Relaxed structures: P-3m1 SnS2(0001) on P21/c Ba3P14(10-1)

11 cells of SnS2(0001) on 1 of Ba3P14(10-1), with [5-4-10] along [101]; the film is strained by +4.3% and −2.7% in the plane and −0.4% along its normal. The learned potential PET-MAD placed the film on the substrate, for up to three pairs of terminations. DFT then relaxed up to 6 Å on each side of the interface, with the rest of the substrate held and the rest of the film rigid, and the same atoms of each slab alone.

The strained slab of P-3m1 SnS2(0001) alone (88 S and 44 Sn atoms), relaxed in r2SCAN+rVV10:
132
Lattice="9.9856 0 0 0 12.9938 0 0 0 33.6" pbc="T T F"
S 5.732 0.212 6.503
S 9.363 1.394 6.503
S 3.009 2.574 6.503
S 6.641 3.756 6.502
S 0.286 4.938 6.503
S 3.916 6.117 6.501
S 7.549 7.3 6.503
S 1.192 8.482 6.505
S 4.823 9.662 6.503
S 8.456 10.844 6.503
S 2.1 12.025 6.504
Sn 3.619 0.606 7.957
Sn 7.25 1.787 7.957
Sn 0.896 2.969 7.957
Sn 4.527 4.149 7.957
Sn 8.158 5.33 7.957
Sn 1.803 6.512 7.957
Sn 5.433 7.692 7.957
Sn 9.066 8.875 7.958
Sn 2.71 10.056 7.958
Sn 6.343 11.237 7.957
Sn 9.973 12.419 7.957
S 1.504 0.998 9.411
S 5.135 2.178 9.413
S 8.766 3.358 9.412
S 2.412 4.541 9.412
S 6.043 5.722 9.413
S 9.674 6.903 9.411
S 3.319 8.085 9.412
S 6.948 9.265 9.412
S 0.595 10.448 9.412
S 4.229 11.629 9.411
S 7.858 12.809 9.412
S 5.755 0.141 12.393
S 9.386 1.322 12.393
S 3.032 2.504 12.393
S 6.663 3.685 12.393
S 0.309 4.866 12.393
S 3.94 6.047 12.393
S 7.571 7.229 12.393
S 1.216 8.41 12.393
S 4.848 9.591 12.393
S 8.479 10.773 12.393
S 2.124 11.954 12.393
Sn 3.641 0.535 13.85
Sn 7.272 1.716 13.85
Sn 0.918 2.898 13.85
Sn 4.549 4.079 13.85
Sn 8.18 5.26 13.85
Sn 1.826 6.441 13.85
Sn 5.457 7.623 13.85
Sn 9.088 8.804 13.85
Sn 2.734 9.985 13.85
Sn 6.365 11.166 13.85
Sn 0.01 12.348 13.85
S 1.527 0.93 15.305
S 5.159 2.111 15.305
S 8.79 3.293 15.305
S 2.435 4.474 15.305
S 6.066 5.655 15.305
S 9.697 6.837 15.305
S 3.343 8.018 15.305
S 6.974 9.199 15.305
S 0.62 10.38 15.305
S 4.251 11.562 15.305
S 7.882 12.743 15.305
S 5.755 0.141 18.294
S 9.386 1.322 18.294
S 3.032 2.504 18.294
S 6.663 3.685 18.294
S 0.309 4.866 18.294
S 3.94 6.047 18.294
S 7.571 7.229 18.294
S 1.216 8.41 18.294
S 4.848 9.591 18.294
S 8.479 10.773 18.294
S 2.124 11.954 18.294
Sn 3.641 0.535 19.751
Sn 7.272 1.716 19.751
Sn 0.918 2.898 19.751
Sn 4.549 4.079 19.751
Sn 8.18 5.26 19.751
Sn 1.826 6.441 19.751
Sn 5.457 7.623 19.751
Sn 9.088 8.804 19.751
Sn 2.734 9.985 19.751
Sn 6.365 11.166 19.751
Sn 0.01 12.348 19.751
S 1.527 0.93 21.206
S 5.159 2.111 21.206
S 8.79 3.293 21.206
S 2.435 4.474 21.206
S 6.066 5.655 21.206
S 9.697 6.837 21.206
S 3.343 8.018 21.206
S 6.974 9.199 21.206
S 0.62 10.38 21.206
S 4.251 11.562 21.206
S 7.882 12.743 21.206
S 5.781 0.074 24.19
S 9.412 1.256 24.19
S 3.058 2.437 24.19
S 6.689 3.618 24.19
S 0.334 4.799 24.19
S 3.966 5.981 24.19
S 7.597 7.162 24.19
S 1.242 8.343 24.19
S 4.873 9.524 24.19
S 8.505 10.706 24.19
S 2.15 11.887 24.19
Sn 3.668 0.465 25.645
Sn 7.299 1.647 25.645
Sn 0.945 2.828 25.645
Sn 4.576 4.009 25.645
Sn 8.207 5.19 25.645
Sn 1.852 6.372 25.645
Sn 5.483 7.553 25.645
Sn 9.114 8.734 25.645
Sn 2.76 9.915 25.645
Sn 6.391 11.097 25.645
Sn 0.037 12.278 25.645
S 1.552 0.858 27.099
S 5.183 2.039 27.099
S 8.814 3.221 27.099
S 2.46 4.402 27.099
S 6.091 5.583 27.099
S 9.722 6.764 27.099
S 3.367 7.946 27.099
S 6.999 9.127 27.099
S 0.644 10.308 27.099
S 4.275 11.489 27.099
S 7.906 12.671 27.099
